Relaxed structures from a DFT study of an O vacancy near the interface of HfO2/SiO2 on Si(001)

They can include metastable forms and reference structures, such as a clean host or a free molecule. Learned potentials proposed many of the starting structures, and made any amorphous part.

A reaction's end (H6Hf33O130Si122), relaxed in HSE06:
291
Lattice="10.8885 0 0 0 10.8885 0 1.0762 -0.3654 37.9438" pbc="T T T"
O 2.856 2.719 0.167
O 8.318 8.109 0.217
Si 4.035 3.84 0.289
Si 9.465 9.258 0.261
Si 1.597 1.72 0.423
Si 2.006 7.047 0.371
Si 4.102 9.387 0.423
Si 7.2 6.968 0.494
Si 7.509 1.79 0.576
Si 9.175 3.566 0.619
Si 0.242 8.139 1.541
Si 2.827 0.047 1.621
Si 8.485 0.009 1.712
Si 5.673 2.773 1.659
Si 3.029 5.457 1.713
Si 5.631 8.189 1.74
Si 8.303 5.379 1.797
Si 0.101 2.755 1.852
Si 4.269 1.373 2.978
Si 9.781 6.789 2.992
Si 1.525 9.525 2.996
Si 7.031 9.566 3.041
Si 1.558 4.154 3.062
Si 4.34 6.798 3.123
Si 9.782 1.287 3.189
Si 6.923 4.101 3.158
Si 5.626 0.02 4.377
Si 2.923 2.736 4.369
Si 8.347 2.701 4.43
Si 0.21 5.484 4.43
Si 2.909 8.184 4.378
Si 8.398 8.159 4.361
Si 5.642 5.466 4.53
Si 0.254 10.832 4.488
Si 1.601 1.371 5.782
Si 6.976 1.359 5.769
Si 4.245 4.08 5.788
Si 9.73 4.087 5.765
Si 1.562 6.842 5.769
Si 7.053 6.835 5.803
Si 4.279 9.539 5.755
Si 9.727 9.493 5.781
Si 8.355 -0.008 7.096
Si 0.208 2.726 7.124
Si 5.63 2.728 7.118
Si 2.903 5.469 7.117
Si 5.652 8.191 7.133
Si 11.085 8.157 7.145
Si 2.945 0.016 7.15
Si 8.391 5.444 7.155
Si 4.309 1.385 8.508
Si 9.707 1.353 8.458
Si 1.56 4.117 8.479
Si 6.99 4.075 8.481
Si 4.277 6.806 8.479
Si 9.743 6.808 8.525
Si 1.555 9.527 8.482
Si 7.02 9.553 8.493
Si 11.043 -0.025 9.814
Si 8.333 2.692 9.832
Si 2.954 2.789 9.824
Si 5.635 5.44 9.837
Si 2.926 8.176 9.84
Si 5.689 0.04 9.855
Si 11.107 5.452 9.871
Si 8.357 8.175 9.858
Si 1.555 1.38 11.047
Si 9.682 4.08 11.143
Si 1.578 6.826 11.236
Si 6.971 6.811 11.191
Si 4.334 9.543 11.152
Si 7.015 1.364 11.298
Si 4.314 4.11 11.266
Si 9.687 9.534 11.251
Si 2.958 0.083 12.371
Si 11.054 2.667 12.389
Si 8.335 5.443 12.514
Si 2.989 5.528 12.615
Si 5.646 8.187 12.576
Si 11.068 8.172 12.583
Si 8.305 -0.064 12.694
Si 5.679 2.759 12.672
Si 1.517 4.058 13.672
Si 1.649 9.614 13.716
Si 4.269 1.311 13.899
Si 9.767 1.338 13.868
Si 9.655 6.797 13.911
Si 7.035 4.176 14.036
Si 4.299 6.937 14.065
Si 6.957 9.42 14.133
Si 2.612 2.525 15.013
Si 10.917 5.194 15.032
Si 0.537 0.223 15.101
Si 8.738 2.968 15.162
Si 3.237 8.78 15.21
Si 5.069 10.39 15.206
Si 6.105 6.006 15.288
Si 7.995 7.621 15.409
O 1.55 1.415 15.567
O 9.857 4.075 15.644
H 0.813 5.836 16.108
O 3.076 3.342 16.338
O 8.232 2.166 16.495
O 11.128 10.304 16.493
H 5.372 -0.07 16.605
O 2.41 8.692 16.661
O 5.446 5.719 16.784
O 8.612 7.84 16.955
Si 1.186 9.417 17.481
O 6.591 3.636 17.778
Si 2.658 3.417 17.897
Si 7.937 2.748 17.977
Si 5.441 4.719 18.047
O 10.076 5.912 17.994
O 1.154 4.042 18.071
O 11.05 8.323 18.092
Si 9.677 7.47 18.151
O 2.73 1.948 18.55
O 9.314 3.471 18.454
O 3.938 4.271 18.467
H 5.705 8.58 18.546
Si 10.572 4.507 18.647
O 1.862 10.326 18.64
O 7.451 1.622 18.995
H 5.546 7.107 19.156
O 5.998 5.563 19.324
O 5.335 8.071 19.274
Si 2.071 0.812 19.49
O 8.957 7.731 19.607
O 0.602 1.383 19.895
O 6.707 10.201 19.994
O 10.75 4.737 20.22
Si 7.568 0.65 20.273
O 9.165 0.355 20.401
O 2.939 0.591 20.825
Si 6.401 5.162 20.866
Si 10.426 1.095 21.051
O 7.84 4.506 21.093
Si 9.163 7.997 21.203
Hf 5.962 8.827 21.212
O 5.272 4.138 21.433
O 6.357 6.638 21.54
O 10.339 8.944 21.582
O 7.13 1.294 21.673
O 3.288 5.785 21.675
Hf 9.737 4.498 21.84
O 10.065 2.453 21.927
O 4.185 8.255 22.024
O 7.81 8.568 21.994
O 9.291 6.59 22.056
O 1.579 7.725 22.135
O 2.844 3.164 22.157
Si 3.887 4.374 22.204
O 11.047 0.291 22.311
Si 3.026 7.194 22.41
O 5.341 10.349 22.542
Hf 3.159 1.028 22.755
Hf 0.689 9.244 23.108
O 11.296 4.843 23.156
Hf 7.565 6.664 23.344
O 2.569 9.984 23.285
Hf 6.561 0.868 23.52
O 4.883 1.978 23.578
O 1.604 1.821 23.717
O 6.478 5.018 23.829
O 3.841 4.602 23.855
O 8.863 4.884 23.947
Hf 10.447 1.549 23.951
O 8.423 1.997 24.03
O 3.333 7.19 24.077
O 5.884 7.607 24.102
Hf 4.459 9.202 24.1
Hf 1.845 3.83 24.18
O 11.469 7.833 24.646
Hf 10.429 6.045 24.745
O 10.64 10.609 24.721
O 8.735 7.457 24.794
O 6.248 10.151 24.857
Hf 7.511 3.616 25.019
Hf 5.043 5.916 25.008
O 3.736 0.338 25.059
O 11.011 3.071 25.255
O 6.569 1.678 25.523
O 1.372 5.486 25.476
Hf 4.534 2.2 25.704
O 2.712 3.017 25.9
O 5.591 4.01 25.938
Hf 2.162 7.322 26.008
O 3.706 8.785 26.01
O 6.708 6.263 26.343
O 3.759 6.03 26.523
O 8.614 9.771 26.524
O 9.781 5.999 26.617
Hf 6.83 -0.24 26.731
O 1.462 0.777 26.846
Hf 8.301 7.585 26.792
Hf 10.534 10.432 26.78
O 7.988 3.751 26.917
O 1.28 9.121 26.869
Hf 3.027 10.473 26.898
O 9.937 1.46 27.039
Hf 0.941 2.715 27.162
O 4.691 0.902 27.347
O 6.5 8.835 27.557
Hf 6.514 4.916 27.909
O 9.974 7.932 28.029
O 1.95 6.909 28.074
O 7.261 1.134 28.173
O 10.386 3.911 28.206
O 2.24 3.791 28.327
Hf 8.873 2.491 28.378
O 4.91 3.681 28.478
Hf 3.381 5.474 28.501
O 8.027 6.171 28.562
Hf 9.958 5.856 28.752
O 5.221 6.403 28.855
O 2.779 9.72 28.864
O 10.627 10.33 28.863
Hf 0.836 8.511 28.971
Hf 5.595 1.872 29.201
O 0.927 1.867 29.36
O 7.3 3.456 29.413
Hf 5.767 8.345 29.388
O 5.401 10.493 29.658
O 3.729 1.51 29.903
O 11.07 6.936 30.114
Hf 2.358 2.973 30.206
O 9.269 1.864 30.267
O 2.896 5.107 30.385
O 7.378 8.231 30.374
Hf 3.6 10.369 30.522
Hf 10.894 0.484 30.578
O 9.546 4.639 30.769
O 4.415 8.488 30.898
O 0.916 9.358 30.878
O 5.859 2.483 31.249
Hf 7.93 3.235 31.399
O 1.944 0.846 31.609
O 1.07 3.684 31.673
Si 7.721 8.409 31.939
Si 10.59 4.491 31.981
O 3.518 3.387 32.066
O 7.077 4.914 32.095
Hf 11.169 7.861 32.134
O 9.179 7.845 32.189
O 9.888 0.09 32.277
O 2.407 7.211 32.262
O 7.474 9.95 32.335
Si 4.833 2.59 32.515
Hf 2.524 5.186 32.462
O 7.83 1.706 32.64
O 11.25 5.811 32.618
O 3.212 9.838 32.703
O 6.519 7.585 32.755
Si 8.423 0.245 32.932
O 4.248 1.116 32.889
Si 2.741 0.47 32.997
O 4.741 5.953 32.953
Hf 4.065 7.955 32.958
O 9.791 3.589 33.099
Si 6.389 5.938 33.098
O 5.432 3.296 33.857
O 11.188 8.704 33.932
O 1.922 0.777 34.318
O 2.448 5.211 34.425
O 7.195 5.839 34.513
O 8.278 0.067 34.556
Si 9.996 3.432 34.754
O 3.428 7.625 34.819
O 11.518 2.876 35.107
O 3.492 2.513 35.35
O 8.805 2.499 35.277
O 9.634 4.9 35.311
O 9.268 7.451 35.257
Si 5.115 2.776 35.382
Si 2.456 6.464 35.44
Si 10.76 8.13 35.365
O 6.211 1.561 35.524
Si 1.96 1.938 35.457
Si 8.487 6.053 35.484
Si 7.822 1.237 35.567
O 11.84 6.989 35.737
O 5.436 3.776 36.632
O 10.801 9.208 36.612
O 1.872 1.242 36.918
O 2.878 5.898 36.907
O 7.858 5.997 36.98
O 8.151 0.784 37.073
H 10.729 3.62 37.232
H 5.823 9.595 37.157
O 4.09 7.894 37.901

A reaction's end (H6Hf33O130Si122), relaxed in HSE06:
291
Lattice="10.8885 0 0 0 10.8885 0 1.0762 -0.3654 37.9438" pbc="T T T"
O 2.826 2.712 0.159
O 8.285 8.105 0.213
Si 4.005 3.832 0.296
Si 9.435 9.25 0.269
Si 1.567 1.714 0.421
Si 1.972 7.036 0.375
Si 4.065 9.378 0.427
Si 7.171 6.961 0.497
Si 7.479 1.783 0.579
Si 9.14 3.559 0.622
Si 0.206 8.125 1.546
Si 2.789 0.037 1.623
Si 8.448 -0.001 1.713
Si 5.637 2.757 1.66
Si 2.991 5.445 1.715
Si 5.595 8.177 1.74
Si 8.266 5.37 1.802
Si 0.066 2.743 1.851
Si 4.229 1.362 2.98
Si 9.741 6.779 2.998
Si 1.486 9.514 2.997
Si 6.992 9.557 3.041
Si 1.519 4.143 3.063
Si 4.301 6.786 3.123
Si 9.743 1.276 3.189
Si 6.882 4.087 3.157
Si 5.583 0.007 4.376
Si 2.88 2.723 4.37
Si 8.304 2.687 4.429
Si 0.167 5.469 4.432
Si 8.354 8.149 4.363
Si 2.867 8.17 4.377
Si 5.595 5.446 4.527
Si 0.209 10.816 4.489
Si 6.931 1.345 5.769
Si 1.555 1.357 5.778
Si 4.197 4.065 5.794
Si 9.682 4.073 5.763
Si 1.517 6.829 5.771
Si 7.003 6.818 5.793
Si 4.235 9.524 5.751
Si 9.682 9.481 5.788
Si 2.898 -0.002 7.142
Si 8.305 -0.022 7.101
Si 5.583 2.711 7.121
Si 11.046 2.708 7.119
Si 8.339 5.434 7.145
Si 2.85 5.452 7.122
Si 5.599 8.165 7.125
Si 11.039 8.139 7.15
Si 9.654 1.346 8.461
Si 4.259 1.359 8.502
Si 1.499 4.098 8.478
Si 6.939 4.072 8.473
Si 4.218 6.795 8.483
Si 9.688 6.787 8.522
Si 1.511 9.515 8.48
Si 6.972 9.514 8.481
Si 5.632 -0.013 9.832
Si 10.991 -0.043 9.806
Si 8.288 2.705 9.827
Si 2.892 2.761 9.81
Si 5.581 5.431 9.833
Si 11.035 5.424 9.875
Si 2.864 8.161 9.853
Si 8.311 8.152 9.862
Si 1.493 1.36 11.045
Si 6.968 1.329 11.224
Si 4.245 4.092 11.236
Si 9.62 4.074 11.19
Si 1.481 6.817 11.23
Si 6.925 6.788 11.198
Si 4.284 9.514 11.172
Si 9.653 9.51 11.249
Si 2.878 0.049 12.369
Si 11.005 2.64 12.413
Si 8.286 -0.035 12.639
Si 5.588 2.663 12.572
Si 8.262 5.444 12.573
Si 2.89 5.505 12.57
Si 10.978 8.137 12.634
Si 5.629 8.169 12.595
Si 1.437 4.063 13.688
Si 1.611 9.565 13.742
Si 4.179 1.302 13.87
Si 9.757 1.282 13.909
Si 6.952 3.987 13.936
Si 9.511 6.845 14.034
Si 4.2 6.899 13.996
Si 6.938 9.521 14.076
Si 2.562 2.54 15.02
Si 10.818 5.206 15.033
H 7.083 6.48 15.041
Si 5.809 5.653 15.126
Si 0.548 0.17 15.168
Si 8.686 2.917 15.156
Si 3.274 8.768 15.187
Si 5.044 10.425 15.167
O 1.517 1.418 15.587
O 9.755 4.074 15.628
Si 8.055 8.067 15.675
H 0.751 5.789 16.116
O 3.069 3.34 16.347
O 8.174 2.164 16.513
H 5.322 -0.017 16.559
O 6.66 8.112 16.598
O 11.241 10.255 16.59
O 5.384 5.513 16.697
O 2.536 8.669 16.678
O 9.13 8.108 16.943
H 6.695 7.703 17.466
Si 1.363 9.399 17.546
Si 2.654 3.436 17.905
O 6.534 3.555 17.92
Si 7.918 2.72 18.007
O 10.128 5.943 18.038
O 1.133 4.019 18.061
Si 5.418 4.701 18.082
Si 9.927 7.537 18.229
O 11.355 8.285 18.306
O 9.287 3.492 18.455
O 3.9 4.306 18.512
O 2.761 1.984 18.583
Si 10.568 4.503 18.648
O 2.068 10.338 18.659
O 7.526 1.524 18.991
O 6.021 5.616 19.278
Si 2.148 0.825 19.509
O 9.096 7.776 19.637
O 0.637 1.311 19.885
O 6.735 10.085 19.988
O 10.769 4.703 20.226
Si 7.606 0.554 20.264
O 9.205 0.274 20.437
Si 6.424 5.219 20.802
O 3.005 0.638 20.859
Si 10.463 1.056 21.049
O 7.859 4.557 21.09
Si 9.244 8.008 21.238
Hf 6.038 8.829 21.322
O 5.303 4.201 21.415
O 6.413 6.687 21.506
O 10.387 8.977 21.648
O 7.151 1.202 21.661
O 3.277 5.796 21.673
Hf 9.751 4.48 21.834
O 10.078 2.427 21.901
O 4.19 8.259 21.874
O 9.359 6.59 22.073
O 7.894 8.572 22.052
O 2.89 3.183 22.176
Si 3.92 4.407 22.195
O 1.595 7.742 22.158
O 11.123 0.31 22.328
Si 3.054 7.226 22.375
O 5.445 10.294 22.591
Hf 3.182 1.07 22.776
Hf 0.744 9.27 23.144
O 11.311 4.828 23.157
Hf 7.616 6.659 23.331
O 2.644 9.993 23.288
Hf 6.622 0.872 23.543
O 4.933 1.965 23.582
O 1.632 1.852 23.731
O 3.878 4.637 23.849
O 6.504 5.036 23.829
Hf 10.481 1.574 23.945
O 8.447 2.017 24.016
O 8.889 4.891 23.953
O 3.387 7.248 24.048
O 5.916 7.638 24.044
Hf 4.478 9.229 24.143
Hf 1.884 3.86 24.184
Hf 10.459 6.06 24.736
O 11.498 7.856 24.67
O 10.674 10.643 24.732
O 8.762 7.464 24.789
O 6.262 10.179 24.904
Hf 7.535 3.636 25.024
Hf 5.076 5.948 24.994
O 3.755 0.355 25.083
O 11.04 3.088 25.262
O 6.611 1.702 25.541
O 1.41 5.511 25.462
Hf 4.572 2.214 25.719
O 2.751 3.036 25.898
O 5.618 4.035 25.935
Hf 2.19 7.342 26.02
O 3.742 8.801 26.04
O 6.728 6.294 26.333
O 3.787 6.05 26.512
O 8.645 9.789 26.528
O 9.818 6.018 26.611
Hf 6.864 -0.222 26.767
Hf 8.333 7.602 26.79
Hf 10.562 10.456 26.791
O 1.49 0.798 26.859
O 8.015 3.778 26.921
O 1.312 9.146 26.88
Hf 3.052 10.496 26.926
O 9.959 1.481 27.052
Hf 0.963 2.734 27.164
O 4.723 0.925 27.361
O 6.537 8.847 27.572
Hf 6.537 4.94 27.901
O 10.002 7.949 28.03
O 1.974 6.924 28.072
O 7.29 1.16 28.195
O 10.414 3.935 28.209
O 2.266 3.803 28.324
Hf 8.9 2.52 28.391
O 4.934 3.702 28.467
Hf 3.405 5.484 28.497
O 8.051 6.194 28.549
Hf 9.982 5.876 28.754
O 5.241 6.418 28.851
O 2.797 9.741 28.886
O 10.648 10.347 28.868
Hf 0.857 8.529 28.983
Hf 5.618 1.902 29.209
O 0.939 1.885 29.36
O 7.318 3.483 29.416
Hf 5.785 8.355 29.396
O 5.428 10.509 29.659
O 3.75 1.531 29.903
O 11.092 6.95 30.116
Hf 2.37 2.988 30.208
O 9.289 1.89 30.277
O 2.915 5.121 30.378
O 7.392 8.224 30.382
Hf 3.636 10.392 30.535
Hf 10.909 0.5 30.587
O 9.556 4.664 30.763
O 4.436 8.506 30.907
O 0.911 9.373 30.889
O 5.867 2.511 31.252
Hf 7.943 3.256 31.407
O 1.956 0.863 31.604
O 1.077 3.704 31.666
Si 7.727 8.415 31.947
Si 10.597 4.51 31.977
O 3.521 3.401 32.065
O 7.082 4.933 32.093
Hf 11.174 7.878 32.147
O 9.186 7.851 32.197
O 9.893 0.107 32.278
O 2.413 7.23 32.261
O 7.482 9.96 32.324
Si 4.838 2.609 32.517
Hf 2.532 5.203 32.46
O 7.83 1.716 32.632
O 11.257 5.827 32.621
O 3.219 9.853 32.705
O 6.523 7.599 32.765
Si 8.426 0.257 32.928
O 4.256 1.128 32.875
O 4.741 5.967 32.948
Si 2.746 0.485 32.996
Hf 4.068 7.969 32.969
O 9.787 3.604 33.087
Si 6.389 5.951 33.1
O 5.427 3.313 33.861
O 11.181 8.72 33.941
O 1.917 0.787 34.309
O 2.45 5.218 34.419
O 8.271 0.074 34.549
O 7.187 5.843 34.516
Si 9.988 3.44 34.748
O 3.425 7.628 34.823
O 11.51 2.884 35.096
O 3.482 2.518 35.341
O 8.795 2.506 35.261
O 9.627 4.907 35.304
O 9.258 7.454 35.255
Si 5.105 2.783 35.385
Si 2.448 6.466 35.441
Si 10.749 8.135 35.371
O 6.2 1.567 35.514
Si 1.95 1.946 35.454
Si 8.479 6.056 35.487
Si 7.812 1.244 35.561
O 11.831 6.992 35.726
O 5.419 3.775 36.639
O 10.785 9.205 36.621
O 1.851 1.244 36.908
O 2.857 5.89 36.905
O 7.843 5.991 36.977
O 8.138 0.788 37.064
H 10.689 3.608 37.231
H 5.786 9.586 37.159
O 4.052 7.887 37.904
